Relaxed point defects in ZnTiO3 (R-3)

Each is one defect in a periodic cell, named by the atoms that it adds and removes. Nearby atoms may have rearranged, and its site needn't be the most stable one. Unless it was free, the lattice is the bulk crystal's, which may come from another functional.

One interstitial Ag atom (AgO48Ti16Zn16, charge -1), relaxed in r2SCAN:
81
Lattice="-5.0711 -8.7833 0 -10.1421 0 0 -5.0711 -2.9278 -9.2494" pbc="T T T"
Ti -10.121 -5.861 -9.144
Ti -15.222 -8.825 -8.988
Ti -7.611 -4.497 -9.024
Ti -12.625 -4.388 -8.981
Ti -10.222 -8.815 -8.928
O -14.276 -10.206 -8.165
O -9.141 -10.191 -8.185
O -16.921 -8.933 -8.187
O -14.473 -7.283 -8.197
O -6.592 -5.823 -8.174
O -14.364 -4.578 -8.202
O -6.937 -2.9 -8.197
O -11.973 -2.822 -8.182
O -11.886 -9.047 -8.079
O -9.423 -7.298 -8.031
O -11.717 -5.681 -7.96
O -9.254 -4.54 -8.045
Zn -5.096 -2.954 -7.517
Zn -12.66 -7.355 -7.312
Zn -7.575 -7.324 -7.27
Zn -10.17 -2.938 -7.277
Zn -12.687 -10.279 -6.56
Zn -17.729 -10.227 -6.627
Zn -15.178 -5.872 -6.613
Zn -10.135 -5.87 -6.341
O -10.783 -10.259 -5.92
O -5.922 -4.241 -5.851
O -13.369 -5.983 -5.756
O -13.589 -3.031 -5.844
O -8.64 -3.018 -5.773
O -15.934 -10.324 -5.719
O -13.531 -8.666 -5.722
O -8.383 -8.615 -5.708
O -16.161 -7.382 -5.713
O -11.134 -7.437 -5.729
O -8.278 -5.923 -5.719
O -10.977 -4.225 -5.689
Ti -15.214 -8.797 -4.905
Ti -10.055 -8.819 -4.891
Ti -12.699 -4.446 -4.92
Ti -7.57 -4.335 -4.94
Ti -5.012 -2.836 -4.721
Ti -12.618 -7.372 -4.383
Ti -7.581 -7.269 -4.337
Ti -10.156 -2.951 -4.343
O -6.832 -2.826 -3.888
O -4.048 -4.387 -3.697
O -9.263 -7.439 -3.553
O -4.344 -1.382 -3.564
O -11.648 -8.718 -3.516
O -6.596 -8.664 -3.506
O -14.307 -7.558 -3.539
O -11.962 -5.814 -3.549
O -6.854 -5.691 -3.494
O -9.131 -4.305 -3.52
O -11.84 -3.103 -3.511
O -9.485 -1.406 -3.53
Zn -5.005 -6.003 -2.764
Zn -10.164 -5.878 -2.702
Zn -7.672 -1.419 -2.714
Zn -2.529 -1.449 -2.724
Ag -5.458 -3.402 -2.336
Zn -15.242 -8.798 -1.939
Zn -10.154 -8.809 -1.927
Zn -7.772 -4.514 -1.865
Zn -12.639 -4.388 -1.943
O -13.395 -8.856 -1.131
O -8.311 -8.921 -1.136
O -11.034 -7.175 -1.126
O -5.943 -7.159 -1.098
O -8.646 -6.054 -1.108
O -13.744 -5.897 -1.145
O -10.811 -4.49 -1.129
O -8.419 -2.772 -1.139
O -11.115 -1.582 -1.12
O -3.406 -2.82 -1.047
O -6.018 -1.527 -0.98
O -6.064 -4.482 -0.644
Ti -7.622 -7.404 -0.25
Ti -12.723 -7.297 -0.321
Ti -10.108 -2.937 -0.296

One interstitial Ag atom (AgO48Ti16Zn16, atomic moments summing to 0.9 μB), loosely relaxed in r2SCAN:
81
Lattice="-5.0711 -8.7833 0 -10.1421 0 0 -5.0711 -2.9278 -9.2494" pbc="T T T"
Ti -10.14 -5.836 -9.097
Ti -15.206 -8.785 -8.973
Ti -10.236 -8.763 -8.966
Ti -7.571 -4.466 -8.954
Ti -12.621 -4.325 -8.99
O -14.259 -10.191 -8.171
O -9.148 -10.132 -8.191
O -16.908 -8.899 -8.184
O -14.473 -7.255 -8.175
O -14.341 -4.559 -8.189
O -11.977 -2.783 -8.157
O -6.918 -2.846 -8.186
O -11.883 -8.983 -8.125
O -6.554 -5.792 -8.12
O -9.456 -7.294 -8.021
O -11.735 -5.697 -8.018
O -9.229 -4.515 -8.016
Zn -5.064 -2.918 -7.579
Zn -12.669 -7.333 -7.287
Zn -7.585 -7.301 -7.27
Zn -10.172 -2.913 -7.264
Zn -12.7 -10.262 -6.601
Zn -17.747 -10.214 -6.614
Zn -15.186 -5.855 -6.588
Zn -10.135 -5.854 -6.29
O -10.83 -10.25 -5.859
O -6.009 -4.234 -5.876
O -13.609 -3.036 -5.854
O -13.354 -6.008 -5.771
O -15.956 -10.314 -5.698
O -13.522 -8.664 -5.704
O -8.403 -8.588 -5.733
O -16.164 -7.376 -5.699
O -11.124 -7.425 -5.691
O -8.283 -5.925 -5.684
O -11.001 -4.213 -5.692
O -8.652 -2.979 -5.726
Ti -15.212 -8.786 -4.904
Ti -10.058 -8.798 -4.895
Ti -12.734 -4.454 -4.923
Ti -7.631 -4.305 -4.897
Ti -5.08 -2.92 -4.785
Ti -12.637 -7.378 -4.344
Ti -7.576 -7.26 -4.329
Ti -10.211 -2.939 -4.322
O -4.182 -4.489 -3.839
O -6.813 -2.995 -3.709
O -4.288 -1.372 -3.685
O -11.659 -8.733 -3.487
O -6.6 -8.644 -3.512
O -14.321 -7.548 -3.521
O -9.269 -7.465 -3.534
O -11.981 -5.8 -3.54
O -6.895 -5.723 -3.473
O -9.189 -4.301 -3.524
O -11.907 -3.116 -3.48
O -9.502 -1.403 -3.513
Zn -5.042 -5.962 -2.743
Zn -10.147 -5.87 -2.698
Zn -7.665 -1.469 -2.733
Zn -2.504 -1.4 -2.733
Ag -4.959 -3.105 -2.314
Zn -15.211 -8.791 -1.932
Zn -10.178 -8.748 -1.906
Zn -12.57 -4.404 -1.883
Zn -7.66 -4.447 -1.895
O -13.715 -5.883 -1.161
O -8.321 -8.918 -1.139
O -13.378 -8.826 -1.099
O -5.938 -7.17 -1.091
O -11.026 -7.116 -1.118
O -8.614 -6 -1.111
O -10.766 -4.461 -1.108
O -8.409 -2.743 -1.143
O -11.101 -1.555 -1.09
O -3.286 -2.867 -0.867
O -6.007 -1.479 -0.945
O -5.943 -4.47 -0.843
Ti -7.639 -7.381 -0.298
Ti -12.716 -7.252 -0.307
Ti -10.075 -2.915 -0.286

One interstitial Ag atom (AgO114Ti38Zn38, charge +1), relaxed in r2SCAN:
191
Lattice="7.6066 10.2472 4.6247 12.6776 -1.4639 -4.6247 -5.0711 11.7111 -4.6247" pbc="T T T"
O 8.455 8.612 -8.151
O 5.771 10.29 -8.158
O 8.616 11.775 -8.144
Zn 7.602 10.235 -7.311
Zn 7.613 7.321 -6.569
Zn 10.146 11.718 -6.56
Zn 5.077 11.681 -6.546
O 9.207 4.639 -5.831
O 11.689 5.748 -5.718
O 6.604 5.788 -5.732
O 4.361 7.247 -5.722
O 9.449 7.274 -5.72
O 1.681 8.945 -5.724
O 6.756 8.947 -5.725
O 11.829 8.945 -5.722
O 4.083 10.151 -5.729
O 9.154 10.174 -5.729
O 1.833 11.631 -5.724
O 6.908 11.633 -5.7
O 11.97 11.632 -5.722
O 9.278 13.34 -5.727
O 6.612 14.57 -5.652
O 11.681 14.552 -5.727
O 9.434 16.03 -5.727
O 4.232 13.287 -5.626
Ti 7.57 4.435 -4.91
Ti 12.761 4.415 -4.906
Ti 0.002 8.785 -4.904
Ti 5.072 8.782 -4.909
Ti 10.14 8.817 -4.911
Ti 2.505 13.154 -4.873
Ti 7.618 13.166 -4.885
Ti 12.657 13.173 -4.909
Ti 10.137 17.568 -4.908
Ag 10.287 2.982 -4.641
Ti 12.735 1.425 -4.347
Ti 5.05 5.868 -4.342
Ti 10.168 5.921 -4.339
Ti -2.536 10.239 -4.342
Ti 2.531 10.234 -4.342
Ti 7.604 10.246 -4.339
Ti 12.674 10.245 -4.343
Ti 10.14 14.643 -4.344
Ti 12.673 19.003 -4.346
Ti 5.067 14.636 -4.204
O 15.905 16.173 -3.553
O 8.6 0.097 -3.535
O 13.362 3.009 -3.521
O 6.04 4.495 -3.528
O 3.379 5.697 -3.526
O 8.472 5.681 -3.537
O 13.576 5.711 -3.535
O 0.695 7.383 -3.52
O 5.776 7.396 -3.53
O 10.854 7.433 -3.518
O -1.553 8.866 -3.521
O 3.522 8.866 -3.529
O 8.59 8.875 -3.524
O 13.665 8.874 -3.526
O 0.85 10.072 -3.522
O 5.921 10.077 -3.529
O 10.991 10.096 -3.528
O -1.827 11.773 -3.524
O 3.216 11.767 -3.513
O 8.313 11.787 -3.522
O 13.358 11.79 -3.523
O 6.062 13.249 -3.475
O 0.972 13.252 -3.519
O 11.12 13.268 -3.524
O -1.677 14.473 -3.519
O 3.368 14.471 -3.474
O 8.465 14.475 -3.523
O 13.52 14.481 -3.526
O 5.774 16.192 -3.479
O 10.835 16.183 -3.529
O 13.659 17.643 -3.528
O 8.592 17.659 -3.526
O 10.991 18.867 -3.528
O 11.074 1.188 -3.435
O 8.232 2.981 -3.445
O 11.186 4.637 -3.401
Zn 5.075 2.931 -2.683
Zn 15.206 2.93 -2.688
Zn -2.544 7.328 -2.705
Zn 2.54 7.328 -2.693
Zn 7.613 7.314 -2.694
Zn 12.692 7.314 -2.681
Zn -0.007 11.694 -2.684
Zn 5.058 11.685 -2.7
Zn 10.147 11.717 -2.686
Zn 15.17 11.677 -2.702
Zn 2.522 16.127 -2.703
Zn 7.625 16.11 -2.695
Zn 12.662 16.109 -2.69
Zn 10.148 20.496 -2.69
Zn 10.073 2.901 -2.282
Zn 5.07 -0.018 -1.939
Zn 2.543 4.374 -1.947
Zn 7.585 4.401 -1.925
Zn 12.676 4.397 -1.911
Zn -0.002 8.775 -1.93
Zn 5.084 8.778 -1.942
Zn 10.139 8.794 -1.936
Zn 15.213 8.776 -1.943
Zn 2.503 13.176 -1.924
Zn 7.625 13.155 -1.932
Zn 12.681 13.178 -1.931
Zn -0.014 17.565 -1.943
Zn 5.08 17.59 -1.93
Zn 10.138 17.574 -1.938
O -0.495 4.328 -1.206
O 16.731 11.538 -1.179
O 4.363 13.081 -1.157
O 6.766 14.802 -1.151
O 4.074 16.029 -1.153
O 4.24 1.616 -1.1
O 1.597 2.811 -1.091
O 6.63 2.835 -1.077
O 4.378 4.311 -1.1
O 1.732 6.032 -1.109
O 6.757 6.027 -1.105
O 11.824 6.026 -1.07
O 16.891 6.013 -1.101
O 4.107 7.238 -1.099
O 9.165 7.233 -1.103
O 14.225 7.234 -1.099
O 1.842 8.711 -1.104
O 6.915 8.71 -1.103
O 11.969 8.705 -1.099
O 17.046 8.688 -1.106
O 4.222 10.4 -1.105
O 9.295 10.416 -1.096
O 14.343 10.399 -1.098
O 1.544 11.624 -1.096
O 6.629 11.608 -1.107
O 11.696 11.627 -1.097
O 9.448 13.097 -1.099
O 14.525 13.101 -1.088
O 1.65 14.812 -1.116
O 11.824 14.806 -1.104
O 9.158 16.022 -1.105
O 1.82 17.496 -1.109
O 6.913 17.497 -1.101
O 4.218 19.197 -1.097
O 6.621 20.4 -1.096
O 9.398 4.313 -1.011
Ti 5.066 14.638 -0.43
Ti 2.57 1.437 -0.281
Ti 5.077 5.854 -0.285
Ti 10.139 5.88 -0.258
Ti 2.53 10.249 -0.287
Ti 7.615 10.246 -0.28
Ti 12.659 10.237 -0.282
Ti 17.744 10.197 -0.279
Ti 10.141 14.641 -0.29
Ti 2.535 19.036 -0.288
Ti 2.496 16.118 0.247
Ti 5.068 2.931 0.286
Ti 2.581 7.339 0.282
Ti 7.603 7.332 0.28
Ti 12.679 7.322 0.288
Ti 5.071 11.684 0.251
Ti 10.145 11.716 0.283
Ti 15.167 11.698 0.281
Ti 7.615 16.109 0.263
O 5.793 13.254 1.014
O 3.461 14.674 0.986
O 5.889 15.943 1.025
O 5.77 4.472 1.093
O 3.526 5.94 1.1
O 8.587 5.965 1.106
O 5.925 7.155 1.095
O 10.99 7.166 1.106
O 3.255 8.874 1.102
O 8.306 8.866 1.1
O 13.379 8.859 1.103
O 6.055 10.341 1.102
O 11.122 10.334 1.097
O 3.391 11.548 1.075
O 13.513 11.543 1.105
O 8.461 11.554 1.103
O 10.847 13.256 1.097
O 8.595 14.729 1.069
Zn 5.085 8.778 1.934
Zn 10.139 8.789 1.94
Zn 7.613 13.179 1.909
Zn 4.97 14.6 2.265
Zn 7.61 10.259 2.695
O 6.624 8.696 3.518
O 9.444 10.163 3.525
O 6.753 11.895 3.529

One interstitial Ag atom (AgO114Ti38Zn38, charge +3, atomic moments summing to 1.9 μB), relaxed in r2SCAN:
191
Lattice="7.6066 10.2472 4.6247 12.6776 -1.4639 -4.6247 -5.0711 11.7111 -4.6247" pbc="T T T"
O 8.453 8.62 -8.154
O 5.788 10.322 -8.166
O 8.592 11.811 -8.144
Zn 7.621 10.256 -7.315
Zn 7.613 7.321 -6.558
Zn 5.07 11.72 -6.568
Zn 10.148 11.703 -6.557
O 9.293 4.554 -5.726
O 6.629 5.768 -5.724
O 11.697 5.77 -5.72
O 4.397 7.245 -5.701
O 9.446 7.244 -5.732
O 11.834 8.945 -5.714
O 1.669 8.969 -5.699
O 6.769 8.957 -5.741
O 4.091 10.183 -5.721
O 9.165 10.167 -5.722
O 1.828 11.641 -5.722
O 6.908 11.636 -5.733
O 11.98 11.629 -5.72
O 4.212 13.341 -5.729
O 9.285 13.356 -5.734
O 6.593 14.517 -5.73
O 11.666 14.561 -5.743
O 9.36 16.101 -5.614
Ti 7.61 4.381 -4.91
Ti 12.614 4.372 -4.886
Ti -0.048 8.784 -4.921
Ti 5.097 8.825 -4.923
Ti 10.143 8.786 -4.911
Ti 2.54 13.185 -4.91
Ti 7.584 13.157 -4.897
Ti 12.683 13.174 -4.918
Ti 10.113 5.862 -4.361
Ti 10.127 14.576 -4.371
Ti 10.14 17.569 -4.367
Ti 12.739 19.052 -4.371
Ti 12.678 1.46 -4.34
Ti 5.111 5.86 -4.334
Ti 7.626 10.249 -4.348
Ti 12.673 10.248 -4.339
Ti -2.545 10.26 -4.344
Ti 2.511 10.284 -4.334
Ti 5.065 14.64 -4.346
O 3.4 5.674 -3.552
O 13.551 5.797 -3.64
O 0.672 7.394 -3.55
O 8.594 0.081 -3.544
O 10.99 1.295 -3.536
O 8.311 3.002 -3.533
O 13.37 3.033 -3.513
O 6.067 4.474 -3.522
O 11.134 4.49 -3.523
O 8.457 5.691 -3.527
O 5.795 7.405 -3.535
O 10.798 7.402 -3.528
O -1.562 8.87 -3.535
O 3.533 8.898 -3.55
O 8.592 8.878 -3.528
O 13.69 8.861 -3.514
O 0.832 10.1 -3.534
O 5.928 10.093 -3.539
O 11.003 10.077 -3.519
O -1.843 11.785 -3.527
O 3.233 11.803 -3.521
O 8.311 11.792 -3.532
O 13.375 11.793 -3.536
O 0.981 13.262 -3.526
O 6.057 13.267 -3.524
O 11.115 13.251 -3.541
O -1.67 14.435 -3.526
O 3.383 14.481 -3.535
O 8.457 14.483 -3.537
O 13.521 14.477 -3.543
O 5.773 16.184 -3.544
O 15.906 16.178 -3.524
O 13.654 17.652 -3.537
O 10.842 16.12 -3.418
O 8.536 17.682 -3.418
O 11.043 18.901 -3.418
Zn 2.534 7.325 -3.03
Zn 15.215 2.842 -2.747
Zn 5.078 2.926 -2.703
Zn 10.13 2.914 -2.699
Zn -2.547 7.315 -2.697
Zn 7.618 7.323 -2.69
Zn 12.598 7.362 -2.747
Zn -0.013 11.717 -2.689
Zn 5.07 11.72 -2.702
Zn 10.144 11.699 -2.687
Zn 15.208 11.723 -2.701
Zn 2.544 16.099 -2.702
Zn 7.574 16.071 -2.65
Zn 12.716 16.095 -2.653
Zn 10.129 20.538 -2.65
Ag 15.214 5.856 -2.316
Zn 2.546 4.353 -1.983
Zn -0.043 8.79 -1.98
Zn 5.106 8.82 -1.983
Zn 5.06 0.008 -1.933
Zn 12.595 4.347 -1.884
Zn 7.612 4.38 -1.948
Zn 10.132 8.785 -1.934
Zn 15.213 8.872 -1.89
Zn 2.536 13.187 -1.947
Zn 7.605 13.169 -1.935
Zn 12.687 13.172 -1.943
Zn 17.736 13.169 -1.947
Zn 0.079 17.523 -1.888
Zn 5.055 17.565 -1.943
Zn 10.141 17.567 -1.596
O 1.634 5.987 -1.21
O 4.144 7.207 -1.212
O 1.834 8.765 -1.212
O 4.214 1.634 -1.108
O 1.548 2.848 -1.089
O 6.618 2.842 -1.102
O -0.717 4.318 -1.091
O 4.365 4.319 -1.098
O 9.449 4.318 -1.115
O 6.763 6.002 -1.092
O 11.846 6.04 -1.117
O 9.153 7.232 -1.097
O 6.905 8.702 -1.089
O 11.994 8.704 -1.107
O 17.055 8.679 -1.118
O 4.22 10.405 -1.096
O 9.296 10.404 -1.097
O 14.347 10.45 -1.105
O 1.562 11.637 -1.091
O 6.622 11.618 -1.11
O 11.695 11.624 -1.106
O 16.763 11.613 -1.114
O 4.368 13.095 -1.102
O 9.442 13.083 -1.114
O 14.519 13.102 -1.105
O 1.675 14.808 -1.114
O 6.75 14.795 -1.097
O 11.842 14.788 -1.096
O 4.085 16.008 -1.105
O 9.142 15.993 -1.077
O 1.878 17.484 -1.105
O 6.881 17.484 -1.097
O 4.218 19.196 -1.105
O 6.609 20.415 -1.113
O 16.875 5.915 -0.99
O 14.333 7.265 -0.99
Ti 2.531 1.464 -0.285
Ti 5.123 5.81 -0.265
Ti 10.136 5.849 -0.294
Ti 2.54 7.319 -0.264
Ti 7.612 10.246 -0.286
Ti 2.551 10.311 -0.263
Ti 12.674 10.276 -0.271
Ti 17.748 10.253 -0.294
Ti 5.056 14.639 -0.285
Ti 10.162 14.599 -0.298
Ti 2.561 19.021 -0.271
Ti 5.075 2.898 0.262
Ti 7.614 7.325 0.285
Ti 12.627 7.365 0.255
Ti 5.094 11.73 0.262
Ti 10.136 11.697 0.278
Ti 15.218 11.713 0.278
Ti 2.534 16.098 0.278
Ti 7.583 16.066 0.29
O 3.418 5.911 0.984
O 3.319 8.788 0.985
O 5.754 4.47 1.099
O 8.596 5.941 1.089
O 5.904 7.135 1.11
O 10.987 7.169 1.085
O 8.3 8.855 1.107
O 13.382 8.856 1.09
O 11.128 10.331 1.095
O 6.085 10.369 1.097
O 3.394 11.532 1.1
O 8.465 11.545 1.097
O 13.533 11.543 1.1
O 10.846 13.246 1.087
O 5.771 13.251 1.098
O 3.513 14.721 1.09
O 8.585 14.705 1.09
O 5.908 15.931 1.105
Zn 5.157 8.828 1.88
Zn 10.138 8.788 1.94
Zn 7.606 13.17 1.934
Zn 7.621 10.262 2.693
O 6.614 8.686 3.517
O 9.437 10.172 3.528
O 6.759 11.881 3.528

One interstitial Ag atom (AgO114Ti38Zn38, charge +2, atomic moments summing to 0.9 μB), relaxed in r2SCAN:
191
Lattice="7.6066 10.2472 4.6247 12.6776 -1.4639 -4.6247 -5.0711 11.7111 -4.6247" pbc="T T T"
O 8.45 8.621 -8.15
O 5.785 10.328 -8.172
O 8.592 11.814 -8.144
Zn 7.617 10.26 -7.32
Zn 7.614 7.327 -6.558
Zn 5.082 11.726 -6.575
Zn 10.145 11.713 -6.552
O 11.665 14.587 -5.76
O 9.294 4.56 -5.727
O 6.629 5.778 -5.729
O 11.691 5.774 -5.727
O 4.402 7.253 -5.7
O 9.446 7.253 -5.729
O 11.84 8.942 -5.708
O 1.672 8.963 -5.695
O 6.772 8.967 -5.742
O 4.098 10.194 -5.722
O 9.17 10.172 -5.72
O 1.838 11.639 -5.713
O 6.917 11.645 -5.734
O 11.979 11.632 -5.719
O 4.225 13.345 -5.728
O 9.288 13.373 -5.736
O 6.604 14.532 -5.729
O 9.352 16.115 -5.587
Ti 7.608 4.392 -4.912
Ti 12.626 4.39 -4.891
Ti -0.044 8.779 -4.915
Ti 5.094 8.839 -4.925
Ti 10.149 8.792 -4.906
Ti 2.56 13.184 -4.902
Ti 7.599 13.169 -4.9
Ti 12.66 13.187 -4.923
Ti 10.117 5.866 -4.361
Ti 7.629 10.256 -4.351
Ti 10.121 14.638 -4.361
Ti 10.09 17.639 -4.409
Ti 12.725 19.04 -4.366
Ti 12.678 1.471 -4.34
Ti 5.113 5.876 -4.339
Ti 12.693 10.243 -4.33
Ti -2.544 10.255 -4.341
Ti 2.509 10.284 -4.332
Ti 5.075 14.651 -4.346
O 13.549 5.773 -3.651
O 3.399 5.683 -3.559
O 3.538 8.898 -3.56
O 11.115 13.275 -3.554
O 8.588 0.09 -3.544
O 10.991 1.3 -3.532
O 8.315 3.012 -3.533
O 13.379 3.032 -3.515
O 6.075 4.488 -3.532
O 11.134 4.496 -3.523
O 8.462 5.698 -3.529
O 0.67 7.393 -3.548
O 5.802 7.413 -3.538
O 10.804 7.407 -3.526
O 13.689 8.843 -3.494
O -1.562 8.87 -3.527
O 8.594 8.886 -3.525
O 0.834 10.099 -3.529
O 5.931 10.101 -3.542
O 11.009 10.086 -3.519
O -1.846 11.78 -3.522
O 3.237 11.798 -3.511
O 8.316 11.799 -3.534
O 13.375 11.797 -3.534
O 0.989 13.249 -3.52
O 6.06 13.273 -3.526
O -1.662 14.428 -3.531
O 3.393 14.478 -3.531
O 8.457 14.489 -3.527
O 13.514 14.487 -3.546
O 5.777 16.192 -3.54
O 15.906 16.177 -3.526
O 13.661 17.657 -3.528
O 10.822 16.162 -3.412
O 8.519 17.701 -3.389
O 11.051 18.909 -3.395
Zn 2.533 7.335 -2.997
Zn 15.233 2.852 -2.761
Zn 5.079 2.939 -2.713
Zn 10.134 2.922 -2.697
Zn -2.547 7.319 -2.694
Zn 7.624 7.325 -2.683
Zn 12.599 7.339 -2.726
Zn -0.016 11.711 -2.675
Zn 5.074 11.726 -2.698
Zn 10.149 11.717 -2.699
Zn 15.211 11.718 -2.703
Zn 2.542 16.095 -2.703
Zn 12.697 16.106 -2.664
Zn 7.57 16.083 -2.642
Zn 10.129 20.544 -2.649
Ag 15.212 5.86 -2.317
Zn 2.546 4.35 -1.985
Zn -0.021 8.788 -1.968
Zn 5.11 8.814 -1.986
Zn 12.69 13.181 -1.952
Zn 5.059 0.001 -1.921
Zn 7.62 4.384 -1.938
Zn 12.608 4.366 -1.887
Zn 10.134 8.802 -1.931
Zn 15.188 8.869 -1.869
Zn 2.523 13.177 -1.929
Zn 7.602 13.172 -1.935
Zn 17.735 13.173 -1.942
Zn 0.075 17.554 -1.903
Zn 5.052 17.572 -1.946
Zn 10.148 17.561 -1.636
O 4.405 4.268 -1.164
O 1.623 5.982 -1.233
O 4.157 7.194 -1.243
O 1.854 8.733 -1.219
O 4.216 1.609 -1.101
O 1.551 2.846 -1.088
O 6.64 2.826 -1.1
O -0.717 4.319 -1.086
O 9.46 4.329 -1.109
O 6.782 6.009 -1.102
O 11.855 6.065 -1.114
O 9.161 7.245 -1.094
O 6.9 8.704 -1.09
O 11.976 8.737 -1.079
O 17.042 8.688 -1.116
O 4.22 10.406 -1.104
O 9.283 10.417 -1.099
O 14.335 10.466 -1.097
O 1.559 11.618 -1.077
O 6.616 11.621 -1.107
O 11.685 11.644 -1.11
O 16.76 11.619 -1.113
O 4.359 13.097 -1.099
O 9.437 13.096 -1.119
O 14.52 13.114 -1.108
O 1.666 14.809 -1.111
O 6.745 14.795 -1.093
O 11.84 14.796 -1.105
O 4.082 16.01 -1.106
O 9.14 15.999 -1.071
O 1.871 17.487 -1.105
O 6.875 17.481 -1.089
O 4.212 19.195 -1.099
O 6.6 20.408 -1.1
O 16.874 5.947 -0.981
O 14.284 7.365 -0.844
Ti 2.528 1.46 -0.282
Ti 5.105 5.767 -0.293
Ti 10.15 5.873 -0.288
Ti 7.603 10.245 -0.283
Ti 17.745 10.249 -0.294
Ti 2.556 10.256 -0.271
Ti 12.659 10.309 -0.259
Ti 5.051 14.639 -0.283
Ti 10.165 14.612 -0.3
Ti 2.556 19.025 -0.269
Ti 2.585 7.254 -0.226
Ti 5.085 2.874 0.254
Ti 7.595 7.312 0.283
Ti 12.642 7.415 0.287
Ti 5.076 11.727 0.268
Ti 10.115 11.713 0.273
Ti 15.218 11.724 0.276
Ti 2.527 16.1 0.275
Ti 7.581 16.066 0.294
O 3.462 5.819 0.839
O 3.323 8.779 0.954
O 5.77 4.445 1.074
O 8.586 5.94 1.089
O 5.891 7.119 1.111
O 10.966 7.173 1.099
O 8.286 8.855 1.105
O 6.071 10.364 1.098
O 11.105 10.356 1.096
O 3.388 11.522 1.103
O 8.45 11.551 1.1
O 13.53 11.573 1.098
O 5.76 13.251 1.1
O 10.838 13.256 1.083
O 3.506 14.723 1.089
O 8.579 14.703 1.089
O 5.904 15.93 1.109
O 13.342 8.914 1.159
Zn 5.136 8.82 1.883
Zn 10.125 8.796 1.934
Zn 7.595 13.174 1.939
Zn 7.609 10.26 2.695
O 6.61 8.686 3.518
O 9.43 10.17 3.53
O 6.754 11.883 3.526

One interstitial F atom (FO48Ti16Zn16, charge +1), loosely relaxed in r2SCAN:
81
Lattice="-5.0711 -8.7833 0 -10.1421 0 0 -5.0711 -2.9278 -9.2494" pbc="T T T"
Ti -15.25 -8.769 -8.994
Ti -10.154 -8.797 -8.982
Ti -12.712 -4.425 -8.956
Ti -7.615 -4.395 -8.983
O -9.193 -10.176 -8.153
O -14.214 -10.117 -8.159
O -11.856 -8.899 -8.185
O -9.433 -7.264 -8.19
O -14.559 -7.244 -8.158
O -9.335 -4.609 -8.231
O -6.954 -2.852 -8.156
O -16.911 -8.974 -8.147
O -11.704 -5.781 -8.146
O -6.658 -5.774 -8.148
O -14.396 -4.563 -8.141
O -12.019 -2.871 -8.12
Zn -10.154 -2.898 -7.648
Zn -7.607 -7.352 -7.324
Zn -12.744 -7.264 -7.315
Zn -5.108 -2.94 -7.316
Zn -12.589 -10.033 -6.686
Zn -10.114 -5.987 -6.672
Zn -15.291 -5.841 -6.553
Zn -17.758 -10.282 -6.549
O -9.099 -3.484 -5.985
O -15.925 -10.35 -5.68
O -10.823 -10.31 -5.726
O -13.584 -8.568 -5.717
O -8.488 -8.645 -5.727
O -16.238 -7.42 -5.734
O -11.174 -7.41 -5.728
O -8.344 -5.99 -5.734
O -13.465 -5.927 -5.71
F -11.175 -4.429 -5.715
O -6.001 -4.215 -5.719
O -13.698 -3.028 -5.714
O -8.206 -2.554 -5.347
Ti -15.258 -8.759 -4.89
Ti -10.163 -8.759 -4.898
Ti -7.661 -4.44 -4.872
Ti -12.909 -4.421 -4.792
Ti -7.658 -7.346 -4.364
Ti -12.72 -7.341 -4.335
Ti -10.186 -2.857 -4.319
Ti -5.178 -2.874 -4.349
O -6.964 -5.771 -3.57
O -11.859 -3.108 -3.553
O -11.744 -8.711 -3.527
O -6.686 -8.699 -3.53
O -14.412 -7.483 -3.523
O -9.341 -7.481 -3.533
O -12.044 -5.784 -3.502
O -9.2 -4.279 -3.534
O -4.181 -4.32 -3.53
O -4.417 -1.38 -3.518
O -6.742 -3.11 -3.413
O -9.544 -1.358 -3.42
Zn -5.145 -5.881 -2.677
Zn -10.18 -5.839 -2.724
Zn -7.658 -1.464 -2.672
Zn -2.573 -1.482 -2.699
Zn -10.183 -8.787 -1.955
Zn -15.245 -8.801 -1.911
Zn -12.688 -4.421 -1.888
Zn -7.641 -4.378 -1.922
O -3.406 -2.782 -1.155
O -13.403 -8.876 -1.081
O -8.35 -8.857 -1.101
O -11.019 -7.178 -1.082
O -5.948 -7.171 -1.116
O -13.685 -5.964 -1.103
O -8.622 -5.942 -1.141
O -10.859 -4.475 -1.103
O -5.795 -4.5 -1.114
O -8.488 -2.766 -1.073
O -11.174 -1.563 -1.085
O -6.087 -1.547 -1.092
Ti -5.087 -2.937 -0.351
Ti -12.713 -7.335 -0.281
Ti -7.644 -7.313 -0.334
Ti -10.175 -2.927 -0.267
